Relaxed surfaces of U2Tc3Si5 (P4/mnc)

Miller indices refer to the conventional cell with roughly a = 10.9 Å, c = 5.5 Å. A slab's termination, or an adsorbate's site, needn't be the most stable one. Unless it was free, the lattice is the bulk crystal's, which may come from another functional.

A (101) slab with Si16U8 beyond the crystal's formula (56 Si, 24 Tc and 24 U atoms), relaxed in r2SCAN:
104
Lattice="10.9874 0 0 0 12.2663 0 0 0 27.632" pbc="T T F"
Si 5.528 1.583 7.832
Si 5.368 3.972 7.791
Si 10.955 7.717 7.834
Si 0.128 10.105 7.793
Si 10.934 2.102 7.906
U 0.778 4.855 7.911
Si 5.55 8.234 7.906
U 4.72 10.988 7.91
Si 7.459 0.079 8.535
Si 9.024 6.211 8.537
U 8.245 3.148 8.602
U 8.239 9.283 8.602
U 2.647 1.663 9.295
Si 3.67 4.759 9.289
U 2.849 7.797 9.293
Si 1.825 10.891 9.29
U 10.134 0.044 9.862
U 6.349 6.177 9.862
Si 5.264 0.599 10.025
Si 0.233 6.732 10.027
Tc 5.519 2.982 10.07
Si 10.967 3.015 10.111
Si 5.517 9.147 10.111
Tc 10.964 9.115 10.073
Tc 9.606 5.039 10.718
Tc 6.878 11.172 10.716
Tc 1.582 4.86 10.756
Tc 3.914 10.993 10.754
Si 7.479 1.304 10.883
Si 9.004 7.437 10.884
Si 7.479 3.873 11.288
Si 9.004 10.007 11.29
Si 3.49 3.406 11.454
Si 2.008 9.538 11.454
Si 3.611 5.936 11.729
Si 1.886 12.068 11.728
Tc 1.377 2.212 12.032
Tc 9.391 2.413 11.968
Tc 4.121 8.346 12.033
Tc 7.092 8.546 11.969
Si 0.012 4.243 12.601
Tc 5.472 4.192 12.615
Tc 0.026 10.325 12.616
Si 5.485 10.377 12.599
Si 10.725 0.497 12.817
U 4.662 1.077 12.761
Si 5.757 6.629 12.819
U 0.833 7.211 12.763
Si 7.368 2.561 13.453
U 8.39 5.598 13.453
Si 9.114 8.693 13.454
U 8.089 11.734 13.456
Si 1.874 1.005 14.178
U 2.597 4.1 14.179
Si 3.62 7.137 14.179
U 2.898 10.23 14.176
Si 5.23 3.069 14.813
Si 0.262 9.201 14.815
U 10.154 2.487 14.869
U 6.326 8.621 14.871
Tc 5.515 5.506 15.018
Si 10.976 5.455 15.031
Si 5.502 11.587 15.033
Tc 10.961 11.639 15.016
Tc 6.867 1.352 15.599
Tc 9.611 7.486 15.6
Tc 3.895 1.152 15.663
Tc 1.597 7.285 15.664
Si 7.377 3.762 15.903
Si 9.102 9.896 15.904
Si 8.979 0.16 16.178
Si 7.498 6.292 16.178
Si 3.509 5.825 16.344
Si 1.983 11.957 16.342
Si 1.983 2.26 16.748
Si 3.508 8.394 16.749
Tc 1.382 4.659 16.914
Tc 9.405 4.838 16.876
Tc 4.109 10.792 16.916
Tc 7.073 10.971 16.878
Si 5.47 0.551 17.521
Si 0.021 6.683 17.521
Tc 0.024 0.583 17.559
Si 10.755 2.966 17.605
Tc 5.468 6.716 17.562
Si 5.724 9.099 17.607
U 4.639 3.521 17.77
U 0.853 9.654 17.77
U 8.138 1.901 18.339
Si 7.317 4.939 18.343
U 8.341 8.035 18.337
Si 9.162 11.073 18.342
U 2.748 0.415 19.03
U 2.743 6.55 19.031
Si 1.963 3.487 19.095
Si 3.528 9.619 19.097
Si 5.438 1.464 19.726
U 10.21 4.843 19.721
Si 0.053 7.596 19.726
U 6.267 10.977 19.722
Si 0.033 1.981 19.798
Si 5.62 5.726 19.841
Si 5.46 8.115 19.8
Si 10.86 11.859 19.839

A (101) slab with Si10U10 beyond the crystal's formula (90 Si, 48 Tc and 42 U atoms, net moment 7.1 μB), relaxed in r2SCAN:
180
Lattice="12.2663 0 0 0 21.9748 0 0 0 27.5924" pbc="T T F"
Si 2.006 0.013 7.941
U 4.74 21.148 7.927
Si 6.145 1.962 8.551
U 3.075 2.667 8.645
Si 0.214 3.419 8.713
Si 6.322 13.085 8.706
Si 0.163 14.346 8.67
U 9.167 2.712 8.789
U 3.074 13.666 8.752
U 9.217 13.8 8.756
Si 4.581 18.25 9.163
U 7.595 19.05 9.414
U 1.496 19.369 9.364
Si 10.806 20.238 9.367
Si 4.637 7.146 9.458
U 7.607 8.077 9.452
U 1.491 8.381 9.451
Si 10.772 9.305 9.458
Si 0.397 5.681 9.628
Si 6.531 10.798 9.619
Si 0.449 16.61 9.591
Si 6.765 21.841 9.776
U 0.03 0.792 10.032
Tc 2.86 16.446 10.009
Tc 9.128 0.026 10.065
Tc 2.78 5.479 10.051
Si 9.079 5.46 10.054
Si 2.948 10.971 10.065
Tc 8.917 11.001 10.071
Si 9.083 16.48 10.056
Si 2.987 21.967 10.118
U 6.204 4.593 10.173
U 0.071 11.817 10.2
U 6.165 15.69 10.171
Tc 4.99 1.38 10.71
Tc 11.079 4.055 10.671
Tc 10.961 7.039 10.707
Tc 4.838 9.408 10.711
Tc 4.939 12.401 10.685
Tc 11.085 15.047 10.686
Tc 11.009 18.015 10.67
Tc 4.897 20.428 10.729
Si 1.256 3.537 10.939
Si 7.381 12.924 10.935
Si 1.258 14.547 10.914
Si 7.403 1.902 11.009
Si 3.764 3.496 11.242
Si 9.913 12.943 11.308
Si 3.787 14.51 11.306
Si 9.973 1.957 11.361
Si 3.429 18.5 11.359
Si 9.509 19.91 11.403
Si 3.362 7.51 11.492
Si 9.487 8.927 11.475
Si 5.909 18.368 11.744
Si 12.043 20.1 11.672
Si 5.895 7.361 11.757
Si 12.027 9.079 11.756
Tc 2.392 1.561 11.969
Tc 8.518 3.904 11.988
Tc 2.368 12.558 11.987
Tc 8.511 14.91 11.982
Tc 2.217 20.59 12.033
Tc 8.325 6.835 12.065
Tc 2.192 9.617 12.072
Tc 8.339 17.832 12.056
Tc 4.273 5.476 12.491
U 1.002 6.249 12.488
U 7.14 10.211 12.479
Tc 10.407 10.921 12.494
Tc 4.236 16.523 12.509
U 1.049 17.287 12.451
Si 10.351 5.477 12.59
Si 4.209 10.974 12.589
Si 10.366 16.499 12.58
U 7.197 21.174 12.629
Tc 10.362 21.876 12.569
Si 4.245 21.962 12.631
Si 0.521 0.235 12.881
Si 6.675 5.236 12.978
Si 0.528 11.224 13.003
Si 6.651 16.239 12.992
Si 8.602 1.907 13.442
U 5.527 2.66 13.443
U 5.555 13.579 13.416
U 11.7 13.894 13.428
U 11.714 2.88 13.497
Si 2.554 3.543 13.455
Si 8.667 12.953 13.457
Si 2.535 14.54 13.454
Si 7.163 7.434 14.139
Si 1.031 9.021 14.135
Si 7.144 18.431 14.137
U 10.25 19.095 14.095
U 4.171 19.314 14.15
U 10.265 8.08 14.164
U 4.143 8.396 14.176
Si 1.096 20.068 14.151
Si 3.047 5.736 14.601
Si 9.17 10.75 14.589
Si 3.023 16.739 14.615
Si 9.177 21.739 14.711
Si 5.453 0.013 14.961
Tc 11.603 0.099 15.023
U 2.501 0.8 14.963
Si 11.598 5.476 15.013
Si 5.489 11.001 15.004
Si 11.613 16.498 15.002
U 8.649 4.688 15.141
Tc 5.462 5.452 15.083
Tc 11.557 11.054 15.098
U 2.558 11.764 15.113
U 8.696 15.725 15.105
Tc 5.425 16.499 15.101
Tc 1.359 4.143 15.536
Tc 7.506 12.358 15.52
Tc 1.373 15.14 15.527
Tc 7.481 1.385 15.559
Tc 1.187 7.064 15.61
Tc 7.33 9.417 15.606
Tc 1.18 18.071 15.605
Tc 7.306 20.414 15.623
Si 3.789 3.607 15.848
Si 9.937 12.895 15.836
Si 3.803 14.614 15.836
Si 9.921 1.875 15.921
Si 0.211 13.048 16.117
Si 6.336 14.465 16.101
Si 0.189 2.065 16.189
Si 6.269 3.475 16.234
Si 11.991 20.018 16.231
Si 5.911 7.464 16.286
Si 12.052 9.032 16.285
Si 5.934 18.478 16.35
Si 2.295 20.072 16.584
Si 8.44 7.428 16.678
Si 2.317 9.051 16.657
Si 8.442 18.438 16.653
Tc 4.801 1.547 16.863
Tc 10.956 3.96 16.922
Tc 10.879 6.928 16.906
Tc 4.759 9.574 16.908
Tc 4.86 12.566 16.881
Tc 11.003 14.936 16.885
Tc 10.886 17.919 16.921
Tc 4.708 20.594 16.882
U 3.533 6.285 17.421
U 9.627 10.158 17.392
U 3.494 17.382 17.419
Si 6.711 0.007 17.474
Si 0.615 5.495 17.536
Tc 0.781 10.974 17.521
Si 6.75 11.004 17.528
Si 0.619 16.514 17.539
Tc 6.918 16.495 17.541
Tc 0.57 21.949 17.528
Tc 6.838 5.528 17.584
U 9.668 21.182 17.56
Si 2.933 0.133 17.816
Si 9.249 5.365 18.002
Si 3.167 11.176 17.973
Si 9.301 16.293 17.964
Si 11.193 12.67 18.134
U 8.207 13.594 18.141
U 2.091 13.898 18.14
Si 5.061 14.829 18.135
Si 11.158 1.737 18.225
U 8.202 2.606 18.229
U 2.103 2.925 18.178
Si 5.117 3.725 18.43
U 0.481 8.174 18.836
U 6.624 8.309 18.841
U 0.531 19.263 18.804
Si 9.535 7.629 18.922
Si 3.376 8.89 18.886
Si 9.484 18.556 18.879
U 6.623 19.308 18.948
Si 3.553 20.013 19.042
U 4.958 0.827 19.666
Si 7.692 21.962 19.651

A (101) slab with Si12U12 beyond the crystal's formula (92 Si, 48 Tc and 44 U atoms, net moment 0.5 μB), relaxed in r2SCAN:
184
Lattice="12.2663 0 0 0 21.9748 0 0 0 27.5924" pbc="T T F"
Si 2.049 0.053 7.95
U 10.89 17.271 7.949
U 4.768 21.178 7.941
Si 8.169 16.416 7.964
Si 6.183 1.966 8.553
Si 0.02 14.505 8.571
U 3.097 2.719 8.679
Si 0.206 3.386 8.703
Si 6.301 13.124 8.72
U 9.19 13.752 8.692
U 9.218 2.731 8.759
U 3.055 13.766 8.783
Si 4.614 18.275 9.207
Si 10.746 20.183 9.195
Si 4.666 7.172 9.392
U 7.622 8.099 9.416
U 1.48 8.409 9.411
Si 10.793 9.328 9.41
U 7.629 19.045 9.377
U 1.497 19.408 9.376
Si 0.452 5.672 9.61
Si 6.585 10.836 9.604
Si 0.65 16.596 9.781
Si 6.783 21.846 9.794
Tc 9.154 0.038 10.038
U 0.026 0.763 10.022
Tc 2.84 5.483 10.048
Si 9.102 5.479 10.028
Si 2.957 11.01 10.046
Tc 3.018 16.44 10.044
Si 3.008 0.027 10.136
U 6.214 4.612 10.122
Tc 8.97 11.017 10.05
U 6.154 15.72 10.06
Si 9.131 16.457 10.147
U 0.08 11.882 10.176
Tc 5.013 1.417 10.73
Tc 11.105 4.079 10.652
Tc 10.999 7.057 10.675
Tc 4.866 9.438 10.661
Tc 4.957 12.404 10.673
Tc 11.138 15.078 10.748
Tc 11.044 18.005 10.721
Tc 4.911 20.45 10.738
Si 1.276 3.545 10.922
Si 7.394 12.947 10.941
Si 7.426 1.931 10.959
Si 1.283 14.56 11.006
Si 9.993 1.977 11.331
Si 3.805 3.536 11.295
Si 9.926 12.968 11.301
Si 3.378 7.552 11.411
Si 9.511 8.951 11.437
Si 3.85 14.5 11.351
Si 3.417 18.528 11.381
Si 9.555 19.927 11.371
Si 5.906 7.388 11.716
Si 12.039 9.109 11.725
Si 5.92 18.363 11.72
Si 12.056 20.086 11.714
Tc 2.416 1.593 11.989
Tc 8.533 3.913 11.959
Tc 8.339 6.855 12.028
Tc 2.2 9.635 12.05
Tc 2.39 12.563 11.985
Tc 8.54 14.902 12.004
Tc 2.234 20.617 12.046
Tc 8.365 17.842 12.061
Tc 4.247 5.566 12.532
U 1.061 6.285 12.477
U 7.155 10.21 12.481
Tc 10.39 10.947 12.515
Si 4.262 0.008 12.637
Si 10.378 5.502 12.552
Si 4.232 10.975 12.565
Tc 4.216 16.55 12.554
U 1.067 17.271 12.633
U 7.215 21.166 12.624
Tc 10.357 21.907 12.556
Si 10.384 16.492 12.653
Si 0.522 0.256 12.881
Si 6.664 5.256 12.904
Si 6.657 16.216 12.924
Si 0.532 11.239 12.976
Si 8.665 1.919 13.457
U 5.581 2.626 13.478
U 11.728 2.881 13.479
Si 2.559 3.572 13.467
Si 8.664 12.924 13.461
U 5.565 13.577 13.498
U 11.69 13.876 13.481
Si 2.501 14.558 13.456
Si 7.197 7.417 14.137
U 10.274 8.099 14.112
U 4.133 8.398 14.094
Si 1.034 9.051 14.132
Si 7.139 18.403 14.126
U 10.236 19.094 14.114
U 4.117 19.349 14.115
Si 1.033 20.056 14.135
Si 9.166 10.735 14.617
Si 3.041 5.759 14.668
Si 3.034 16.719 14.688
Si 9.176 21.719 14.711
Si 11.58 5.483 14.939
Tc 11.607 0.068 15.037
U 2.483 0.809 14.968
U 8.631 4.704 14.959
Tc 5.482 5.425 15.038
Si 5.466 11 15.027
Si 11.586 16.472 15.04
Si 5.436 21.967 14.956
Tc 11.574 11.028 15.078
U 2.543 11.764 15.111
U 8.637 15.69 15.115
Tc 5.451 16.409 15.061
Tc 7.464 1.358 15.546
Tc 1.333 4.132 15.532
Tc 7.498 12.339 15.543
Tc 1.158 7.073 15.589
Tc 7.308 9.412 15.608
Tc 1.359 15.12 15.564
Tc 1.165 18.062 15.634
Tc 7.282 20.382 15.603
Si 9.908 1.889 15.879
Si 3.778 3.612 15.873
Si 9.925 12.866 15.867
Si 3.792 14.587 15.877
Si 0.143 2.048 16.221
Si 6.281 3.446 16.211
Si 5.848 7.475 16.241
Si 0.187 13.023 16.156
Si 6.32 14.422 16.181
Si 12.038 9.007 16.292
Si 5.893 18.439 16.298
Si 11.972 19.998 16.261
Si 8.415 7.414 16.586
Si 2.272 20.044 16.634
Si 2.304 9.027 16.651
Si 8.422 18.429 16.67
Tc 10.827 6.896 16.844
Tc 4.787 1.525 16.854
Tc 10.921 3.97 16.871
Tc 4.741 9.57 16.92
Tc 4.832 12.536 16.931
Tc 10.965 14.918 16.917
Tc 10.86 17.895 16.94
Tc 4.685 20.558 16.863
Si 0.566 5.518 17.445
U 9.618 10.092 17.416
Tc 6.68 5.535 17.548
U 3.544 6.255 17.532
Tc 0.728 10.957 17.542
Si 6.741 10.965 17.547
Tc 6.858 16.491 17.545
U 3.484 17.363 17.47
Si 6.69 21.948 17.456
Si 0.596 16.495 17.564
U 9.672 21.211 17.571
Tc 0.544 21.936 17.555
Si 2.915 0.128 17.798
Si 9.048 5.379 17.812
Si 3.113 11.139 17.988
Si 9.246 16.303 17.982
U 8.201 2.567 18.217
U 2.069 2.93 18.215
Si 11.171 12.647 18.182
U 8.218 13.566 18.181
U 2.076 13.875 18.177
Si 5.032 14.803 18.2
Si 11.219 1.792 18.397
Si 5.084 3.7 18.386
U 6.643 8.209 18.809
U 0.48 19.244 18.833
U 0.508 8.223 18.9
Si 3.397 8.851 18.872
Si 9.492 18.589 18.889
U 6.601 19.256 18.913
Si 9.678 7.47 19.022
Si 3.515 20.009 19.039
U 11.074 4.704 19.643
Si 1.529 5.558 19.629
Si 7.649 21.922 19.643
U 4.93 0.797 19.651

A (101) slab with Si6U6 beyond the crystal's formula (46 Si, 24 Tc and 22 U atoms, net moment 7.4 μB), relaxed in r2SCAN:
92
Lattice="10.9874 0 0 0 12.2663 0 0 0 27.5924" pbc="T T F"
U 0.821 4.761 7.936
Si 10.943 2.041 7.952
Si 9.027 6.181 8.563
Si 7.606 0.183 8.7
U 8.272 3.081 8.669
U 8.266 9.216 8.785
Si 3.748 4.62 9.188
U 2.59 1.518 9.376
U 2.936 7.617 9.411
Si 1.736 10.825 9.362
Si 5.353 0.505 9.631
Si 0.139 6.781 9.781
U 10.2 0.047 10.032
Tc 5.533 2.912 9.999
Si 10.98 3.006 10.135
U 6.355 6.203 10.145
Si 5.529 9.115 10.051
Tc 10.954 9.145 10.066
Tc 1.552 4.903 10.728
Tc 9.599 5.013 10.723
Tc 3.961 11.028 10.675
Tc 6.912 11.124 10.697
Si 7.455 1.288 10.92
Si 9.064 7.42 10.981
Si 7.486 3.812 11.277
Si 3.489 3.43 11.378
Si 2.064 9.526 11.394
Si 9.02 9.997 11.36
Si 3.622 5.909 11.735
Si 1.881 12.058 11.682
Tc 9.408 2.419 11.989
Tc 4.144 8.346 12.035
Tc 7.075 8.534 11.979
Tc 1.381 2.235 12.053
U 4.703 1.04 12.523
Tc 5.481 4.234 12.519
Si 0.006 4.263 12.632
U 0.804 7.207 12.623
Tc 0.097 10.367 12.572
Si 5.483 10.372 12.58
Si 10.742 0.53 12.879
Si 5.749 6.667 12.956
Si 9.077 8.629 13.441
Si 7.422 2.564 13.468
U 8.36 5.568 13.471
U 8.1 11.726 13.504
U 2.627 4.13 14.122
Si 3.565 7.134 14.124
U 2.888 10.239 14.088
Si 1.91 1.069 14.151
Si 5.239 3.031 14.637
Si 0.246 9.168 14.713
U 10.183 2.491 14.97
Si 10.981 5.435 14.961
Si 5.504 11.592 15.013
Tc 10.891 11.598 15.02
Tc 5.506 5.464 15.074
U 6.285 8.658 15.069
Tc 9.606 7.463 15.54
Tc 3.912 1.164 15.613
Tc 6.843 1.352 15.558
Tc 1.579 7.279 15.604
Si 7.365 3.789 15.858
Si 9.107 9.907 15.911
Si 8.923 0.172 16.198
Si 7.498 6.268 16.214
Si 1.968 11.967 16.233
Si 3.501 5.886 16.316
Si 1.923 2.278 16.611
Si 3.533 8.41 16.672
Tc 1.389 4.685 16.869
Tc 9.435 4.795 16.865
Tc 4.076 10.84 16.895
Tc 7.026 10.936 16.918
U 4.633 3.495 17.448
Tc 0.033 0.553 17.527
Si 5.458 0.583 17.541
Si 0.007 6.692 17.458
Tc 5.454 6.786 17.594
U 0.788 9.651 17.561
Si 10.848 2.917 17.812
Si 5.635 9.193 17.961
U 8.051 2.081 18.182
U 8.397 8.18 18.217
Si 9.251 11.139 18.23
Si 7.239 5.078 18.404
U 2.721 0.482 18.808
U 2.716 6.617 18.924
Si 3.382 9.515 18.892
Si 1.96 3.517 19.03
Si 0.044 7.657 19.64
U 10.167 4.937 19.657

A (101) slab with Si8U10 beyond the crystal's formula (88 Si, 48 Tc and 42 U atoms, net moment 7.1 μB), relaxed in r2SCAN:
178
Lattice="12.2663 0 0 0 21.9748 0 0 0 27.4919" pbc="T T F"
U 4.658 21.281 7.888
Si 5.977 1.972 8.343
Si 6.306 13.103 8.647
Si 0.157 14.335 8.615
U 3.045 2.779 8.69
Si 0.076 3.326 8.664
U 3.07 13.67 8.704
U 9.21 13.796 8.705
U 9.106 2.64 8.772
Si 4.567 18.246 9.099
U 1.505 19.347 9.345
Si 10.808 20.239 9.313
Si 4.672 7.134 9.423
U 7.621 8.079 9.398
U 1.463 8.354 9.409
Si 10.78 9.298 9.41
U 7.561 19.089 9.368
Si 0.428 5.609 9.549
Si 0.443 16.61 9.529
Si 6.541 10.809 9.56
Si 6.792 21.943 9.595
Si 2.94 0.037 10.003
Si 9.084 5.449 10.003
Si 2.943 10.973 10.014
Tc 8.926 10.992 10.031
Tc 2.852 16.473 9.979
Si 9.081 16.489 9.992
Tc 9.135 0.03 10.052
U 0.017 0.782 10.052
U 6.229 4.565 10.121
Tc 2.818 5.468 10.051
U 6.169 15.7 10.112
U 0.072 11.816 10.151
Tc 5.009 1.413 10.644
Tc 4.938 12.409 10.627
Tc 11.082 15.046 10.629
Tc 11.018 18.01 10.627
Tc 4.906 20.454 10.595
Tc 11.074 4.064 10.665
Tc 10.985 7.024 10.655
Tc 4.849 9.422 10.661
Si 1.241 3.544 10.891
Si 7.379 12.925 10.876
Si 1.255 14.551 10.862
Si 7.411 1.87 11.073
Si 9.984 1.968 11.344
Si 3.805 3.52 11.262
Si 9.912 12.942 11.257
Si 3.79 14.521 11.255
Si 3.444 18.532 11.309
Si 3.361 7.542 11.432
Si 9.496 8.913 11.427
Si 9.515 19.903 11.354
Si 12.043 20.1 11.629
Si 5.904 7.368 11.705
Si 12.032 9.078 11.714
Si 5.91 18.391 11.698
Tc 2.411 1.581 11.902
Tc 2.371 12.565 11.937
Tc 8.512 14.912 11.921
Tc 8.523 3.915 11.954
Tc 8.33 6.831 12.02
Tc 2.193 9.631 12.028
Tc 8.339 17.835 11.99
Tc 2.219 20.61 11.972
U 1.005 6.25 12.434
U 7.143 10.208 12.422
Tc 10.409 10.918 12.445
U 1.066 17.291 12.399
Tc 4.261 5.536 12.466
Si 4.214 10.981 12.536
Tc 4.243 16.541 12.455
Si 10.363 16.494 12.524
U 7.183 21.19 12.54
Tc 10.379 21.869 12.526
Si 4.25 21.965 12.517
Si 10.355 5.487 12.568
Si 0.541 0.254 12.85
Si 6.66 5.234 12.923
Si 6.659 16.233 12.925
Si 0.53 11.229 12.955
Si 8.59 1.897 13.4
U 5.559 2.598 13.442
Si 2.559 3.53 13.434
Si 8.661 12.956 13.404
U 5.557 13.581 13.377
U 11.697 13.892 13.37
Si 2.527 14.546 13.4
U 11.707 2.89 13.453
U 10.257 19.085 14.039
Si 7.171 7.429 14.092
U 10.267 8.082 14.122
U 4.141 8.394 14.115
Si 1.037 9.019 14.088
Si 7.139 18.445 14.058
U 4.139 19.377 14.05
Si 1.108 20.078 14.092
Si 9.168 10.746 14.537
Si 3.039 5.742 14.567
Si 3.038 16.741 14.569
Si 9.157 21.721 14.642
Si 11.609 16.487 14.924
Si 5.448 0.01 14.975
Tc 11.586 0.106 14.966
U 2.515 0.785 14.952
Tc 5.455 5.434 15.037
Si 11.601 5.481 14.968
Si 5.484 10.994 14.956
Tc 11.556 11.057 15.047
Tc 5.437 16.439 15.026
U 8.632 4.684 15.093
U 2.555 11.767 15.07
U 8.693 15.725 15.058
Tc 7.479 1.364 15.52
Tc 1.359 4.14 15.502
Tc 7.505 12.344 15.464
Tc 1.368 15.144 15.472
Tc 1.175 18.06 15.538
Tc 1.186 7.063 15.571
Tc 7.327 9.41 15.555
Tc 7.287 20.394 15.59
Si 3.788 3.583 15.794
Si 9.932 12.897 15.778
Si 3.794 14.607 15.787
Si 9.921 1.875 15.863
Si 0.183 2.072 16.138
Si 0.202 13.062 16.065
Si 6.336 14.433 16.06
Si 11.981 20.007 16.148
Si 6.254 3.442 16.183
Si 5.908 7.454 16.237
Si 12.052 9.033 16.235
Si 5.893 18.455 16.23
Si 2.287 20.105 16.418
Si 8.443 7.424 16.63
Si 2.319 9.05 16.615
Si 8.457 18.431 16.601
Tc 4.849 12.553 16.831
Tc 10.979 14.951 16.837
Tc 10.89 17.911 16.827
Tc 4.689 20.562 16.848
Tc 4.792 1.521 16.897
Tc 10.946 3.965 16.865
Tc 10.883 6.929 16.863
Tc 4.76 9.566 16.865
U 9.626 10.159 17.341
U 3.529 6.275 17.38
Tc 6.88 16.506 17.441
U 3.469 17.41 17.371
U 9.681 21.193 17.44
Tc 0.563 21.945 17.44
Si 0.617 5.486 17.5
Tc 6.846 5.502 17.513
Tc 0.772 10.983 17.461
Si 6.755 11.002 17.478
Si 0.614 16.525 17.489
Si 6.758 21.938 17.489
Si 2.906 0.031 17.897
Si 3.157 11.166 17.932
Si 9.27 16.366 17.943
Si 9.255 5.365 17.963
U 8.193 2.628 18.147
U 2.137 2.886 18.124
Si 11.185 12.676 18.082
U 8.235 13.621 18.083
U 2.077 13.896 18.094
Si 5.026 14.841 18.069
Si 11.157 1.736 18.179
Si 5.131 3.729 18.393
U 0.592 19.335 18.72
U 0.488 8.179 18.787
U 6.628 8.305 18.788
Si 3.392 8.872 18.845
Si 9.622 18.648 18.828
U 6.653 19.196 18.802
Si 9.541 7.64 18.877
Si 3.721 20.003 19.149
U 5.04 0.693 19.604

A (101) slab with Si10U12 beyond the crystal's formula (90 Si, 48 Tc and 44 U atoms, net moment 0.9 μB), relaxed in r2SCAN:
182
Lattice="12.2663 0 0 0 21.9748 0 0 0 27.5924" pbc="T T F"
U 10.884 17.282 7.937
Si 8.163 16.424 7.958
U 4.696 21.315 7.964
Si 6.085 1.972 8.462
Si 12.261 14.495 8.554
Si 0.125 3.319 8.702
Si 6.297 13.125 8.722
U 9.187 13.757 8.688
U 9.181 2.687 8.786
U 3.096 2.786 8.751
U 3.043 13.768 8.788
Si 4.603 18.26 9.188
Si 10.75 20.179 9.178
Si 4.681 7.163 9.401
U 7.63 8.098 9.416
U 1.461 8.387 9.422
Si 10.793 9.324 9.413
U 7.596 19.06 9.367
U 1.503 19.37 9.412
Si 0.468 5.625 9.588
Si 6.583 10.835 9.605
Si 6.803 21.902 9.723
Si 0.643 16.578 9.754
Tc 9.17 0.043 10.034
Si 9.108 5.474 10.025
Si 2.952 11.011 10.049
Si 2.947 0.044 10.071
U 0.01 0.753 10.078
U 6.228 4.6 10.112
Tc 2.863 5.469 10.065
Tc 8.968 11.012 10.053
U 6.155 15.728 10.056
Tc 3.002 16.456 10.058
Si 9.13 16.464 10.139
U 0.077 11.883 10.177
Tc 5.011 1.418 10.711
Tc 11.102 4.089 10.683
Tc 11.013 7.049 10.676
Tc 4.866 9.441 10.665
Tc 4.954 12.408 10.673
Tc 11.135 15.08 10.745
Tc 11.05 18.009 10.708
Tc 4.907 20.468 10.666
Si 1.26 3.547 10.92
Si 7.393 12.949 10.94
Si 7.415 1.918 11.038
Si 1.28 14.564 11.013
Si 3.823 3.544 11.333
Si 9.922 12.969 11.298
Si 9.997 1.987 11.353
Si 3.375 7.559 11.41
Si 9.515 8.945 11.441
Si 3.852 14.511 11.354
Si 3.43 18.543 11.371
Si 9.555 19.929 11.363
Si 5.908 7.384 11.714
Si 12.04 9.107 11.733
Si 5.923 18.383 11.723
Si 12.05 20.081 11.728
Tc 2.413 1.595 11.967
Tc 8.538 3.922 11.965
Tc 8.341 6.854 12.031
Tc 2.391 12.568 11.986
Tc 8.541 14.907 12
Tc 8.366 17.849 12.045
Tc 2.225 20.62 12.033
Tc 2.199 9.641 12.053
Tc 4.247 5.583 12.542
U 1.057 6.278 12.481
U 7.155 10.207 12.478
Tc 10.389 10.95 12.514
Si 10.381 5.509 12.574
Si 4.232 10.977 12.569
Si 10.388 16.499 12.646
Tc 4.225 16.57 12.556
U 1.079 17.272 12.619
U 7.2 21.182 12.606
Tc 10.363 21.902 12.551
Si 4.246 21.971 12.585
Si 0.527 0.257 12.898
Si 6.659 5.247 12.899
Si 6.664 16.222 12.92
Si 0.531 11.242 12.977
Si 8.639 1.913 13.451
U 5.578 2.611 13.5
U 11.727 2.881 13.486
Si 2.56 3.55 13.487
Si 8.668 12.929 13.462
U 5.569 13.582 13.499
U 11.689 13.875 13.472
Si 2.502 14.561 13.459
Si 7.196 7.414 14.133
U 10.275 8.099 14.12
U 4.129 8.393 14.094
Si 1.03 9.046 14.131
Si 7.138 18.425 14.106
U 10.237 19.094 14.106
U 4.12 19.364 14.093
Si 1.059 20.061 14.142
Si 9.167 10.733 14.615
Si 3.034 5.753 14.673
Si 3.039 16.728 14.693
Si 9.171 21.718 14.695
Si 11.577 5.476 14.946
Si 5.452 0.004 15.008
Tc 11.602 0.073 15.041
U 2.497 0.793 14.986
U 8.619 4.703 14.974
Tc 5.473 5.405 15.036
Si 5.466 10.998 15.024
Si 11.584 16.466 15.018
Tc 11.575 11.025 15.079
U 2.543 11.767 15.114
U 8.641 15.697 15.112
Tc 5.451 16.392 15.05
Tc 1.332 4.125 15.547
Tc 7.499 12.333 15.539
Tc 7.473 1.355 15.559
Tc 1.157 7.068 15.592
Tc 7.307 9.407 15.607
Tc 1.357 15.121 15.562
Tc 1.16 18.052 15.628
Tc 7.285 20.379 15.626
Si 9.914 1.894 15.865
Si 3.775 3.592 15.87
Si 9.924 12.868 15.86
Si 3.79 14.591 15.878
Si 0.143 2.046 16.23
Si 6.268 3.432 16.221
Si 5.846 7.464 16.238
Si 0.183 13.03 16.152
Si 6.323 14.416 16.183
Si 11.967 19.988 16.239
Si 12.042 9.006 16.295
Si 5.875 18.431 16.259
Si 8.418 7.411 16.58
Si 2.283 20.057 16.554
Si 2.305 9.026 16.652
Si 8.438 18.428 16.673
Tc 10.83 6.895 16.847
Tc 4.791 1.507 16.926
Tc 10.915 3.966 16.884
Tc 4.744 9.566 16.92
Tc 4.832 12.534 16.927
Tc 10.951 14.926 16.917
Tc 10.863 17.886 16.91
Tc 4.687 20.557 16.881
U 9.621 10.092 17.416
Si 0.568 5.511 17.454
Tc 6.696 5.519 17.534
U 3.543 6.247 17.537
Tc 0.73 10.962 17.539
Si 6.746 10.964 17.544
Tc 6.835 16.506 17.527
U 3.47 17.374 17.48
U 9.688 21.222 17.515
Si 6.751 21.931 17.522
Si 0.59 16.5 17.567
Tc 0.528 21.932 17.559
Si 9.055 5.397 17.838
Si 2.895 0.073 17.869
Si 3.115 11.14 17.987
Si 9.23 16.35 18.004
U 8.195 2.604 18.181
U 2.102 2.915 18.226
Si 11.172 12.651 18.18
U 8.237 13.587 18.17
U 2.068 13.876 18.176
Si 5.017 14.812 18.192
Si 11.214 1.796 18.415
Si 5.095 3.715 18.405
U 6.655 8.206 18.804
U 6.602 19.189 18.841
U 0.517 19.288 18.807
U 0.511 8.218 18.904
Si 3.401 8.85 18.87
Si 9.573 18.656 18.89
Si 9.703 7.48 19.038
Si 3.613 20.003 19.13
U 5.002 0.66 19.628
Si 1.535 5.551 19.635
U 11.08 4.693 19.655
